Relaxed structures from a DFT study of a free-standing (100) film of 6 cation layers cut from antipolar orthorhombic (Pbca) HfO2; indexed on a 10.0 × 5.2 × 5.0 Å cell, with 1 × (O replaced by NH) on each face per 26 Å² cell

They can include metastable forms, forms that only their symmetry keeps from distorting, and reference structures, such as a clean host or a free molecule. Many lattices were held, and may come from another functional. Learned potentials proposed many of the starting structures, and made any amorphous part.

A film (2 H, 12 Hf, 2 N and 22 O atoms), relaxed in r2SCAN+rVV10:
38
Lattice="5.0416 0 0 0 5.2154 0 0 0 31.1" pbc="T T F"
H 4.894 1.73 7.024
N 4.936 1.683 8.042
O 2.389 4.198 8.323
Hf 1.128 0.342 9.091
Hf 3.68 2.938 9.284
O 4.928 4.366 10.105
O 2.507 1.384 10.157
O 4.959 1.766 10.594
O 2.575 3.944 10.961
Hf 3.841 0.244 11.669
Hf 1.394 2.506 11.768
O 0.666 0.59 12.612
O 3.102 1.866 12.725
O 0.567 3.295 13.395
O 3.181 4.56 13.473
Hf 3.793 2.818 14.422
Hf 1.302 5.064 14.373
O 5.041 1.263 15.301
O 2.498 1.378 15.352
O 2.524 3.87 15.801
O 0.025 3.986 15.75
Hf 3.772 0.21 16.68
Hf 1.221 2.456 16.729
O 4.384 1.952 17.629
O 1.957 0.688 17.708
O 4.462 4.474 18.377
O 1.858 3.198 18.489
Hf 1.129 5.113 19.334
Hf 3.723 2.852 19.433
O 4.991 1.337 20.141
O 2.606 4.373 20.507
O 0.016 3.991 20.945
O 2.637 1.757 20.996
Hf 3.884 0.33 21.818
Hf 1.394 2.948 22.01
O 0.134 1.589 22.779
N 2.629 4.289 23.057
H 2.67 4.335 24.076

A film (2 H, 12 Hf, 2 N and 22 O atoms), relaxed in r2SCAN+rVV10:
38
Lattice="5.0416 0 0 0 5.2154 0 0 0 30.9" pbc="T T F"
H 2.297 4.095 6.995
O 4.838 1.726 7.947
N 2.298 4.208 8.012
Hf 1.023 0.475 8.874
Hf 3.671 2.964 9.102
O 4.896 4.442 9.885
O 2.486 1.388 9.968
O 4.941 1.829 10.474
O 2.583 3.932 10.741
Hf 3.835 0.249 11.481
Hf 1.416 2.513 11.608
O 0.667 0.568 12.426
O 3.101 1.851 12.566
O 0.573 3.282 13.236
O 3.171 4.539 13.273
Hf 1.305 5.062 14.193
Hf 3.797 2.814 14.252
O 0.002 1.258 15.127
O 2.502 1.372 15.181
O 2.528 3.87 15.623
O 0.028 3.985 15.579
Hf 3.776 0.207 16.509
Hf 1.226 2.454 16.554
O 1.963 0.688 17.538
O 4.391 1.95 17.456
O 4.467 4.472 18.206
O 1.864 3.198 18.314
Hf 1.134 5.111 19.163
Hf 3.728 2.849 19.261
O 4.996 1.336 19.969
O 2.61 4.37 20.336
O 2.641 1.755 20.825
O 0.02 3.989 20.775
Hf 3.888 0.327 21.647
Hf 1.399 2.945 21.839
O 0.138 1.586 22.607
N 2.633 4.286 22.886
H 2.674 4.333 23.905
